Relaxed structures from a DFT study of the gas-phase reaction Hf(CH3)2Cp2 + SiH(OSiH3)3 → HfH(CH3)Cp2 + Si(CH3)(OSiH3)3; second reactant: a molecular model of a hydride, surface modeled: silica

They can include metastable forms and fragments. Learned potentials proposed many of the starting structures.

A free molecule (11 C, 14 H and 1 Hf atoms, singlet), relaxed in ωB97X-D3(BJ):
26
pbc="F F F"
Hf -0.196 0.223 -0.272
C 1.164 1.986 -0.625
H 1.519 2.028 -1.67
H 2.065 1.974 0.016
H 0.64 2.936 -0.416
C 1.062 -0.806 -2.199
H 1.349 -0.158 -3.027
C 1.828 -1.051 -1.032
H 2.809 -0.631 -0.813
C 1.081 -1.911 -0.191
H 1.399 -2.297 0.777
C -0.15 -2.198 -0.843
H -0.946 -2.837 -0.46
C -0.155 -1.521 -2.088
H -0.958 -1.535 -2.823
C -1.598 1.546 1.35
H -2.049 2.472 0.992
C -2.186 0.256 1.275
H -3.165 0.026 0.856
C -1.264 -0.675 1.803
H -1.416 -1.75 1.89
C -0.096 0.037 2.198
H 0.795 -0.392 2.657
C -0.32 1.414 1.937
H 0.386 2.222 2.123
H -1.596 0.643 -1.417

The products' complex (12 C, 26 H, 1 Hf, 3 O and 4 Si atoms, singlet), relaxed in ωB97X-D3(BJ):
46
pbc="F F F"
Hf 0.735 -1.596 0.423
C 2.677 -1.398 -0.706
H 2.553 -1.538 -1.793
H 3.137 -0.406 -0.551
H 3.424 -2.142 -0.371
C 1.277 2.718 -0.055
H 1.626 1.682 -0.16
H 1.403 3.033 0.992
H 1.907 3.365 -0.685
C 0.704 -3.736 -0.89
H 1.653 -4.131 -1.251
C 0.118 -3.997 0.373
H 0.515 -4.667 1.135
C -1.103 -3.268 0.447
H -1.799 -3.266 1.286
C -1.26 -2.554 -0.765
H -2.082 -1.888 -1.019
C -0.137 -2.834 -1.584
H 0.056 -2.408 -2.568
C 0.011 -1.199 2.768
H -1.035 -1.367 3.022
C 1.053 -2.162 2.835
H 0.949 -3.196 3.159
C 2.254 -1.533 2.425
H 3.233 -2.006 2.348
C 1.956 -0.184 2.111
H 2.667 0.557 1.751
C 0.572 0.028 2.328
H 0.031 0.959 2.171
Si -0.3 0.927 -3
H 1.067 0.447 -2.681
H -0.318 1.422 -4.402
H -1.265 -0.194 -2.891
O -0.741 2.171 -2.035
Si -0.485 2.858 -0.58
H -0.187 -0.128 -0.257
O -0.872 4.439 -0.708
Si -2.302 5.242 -0.762
H -2.576 5.877 0.553
H -2.223 6.295 -1.805
H -3.412 4.307 -1.089
O -1.515 2.201 0.509
Si -2.701 1.07 0.484
H -2.886 0.486 -0.865
H -2.407 -0.012 1.456
H -3.97 1.726 0.898
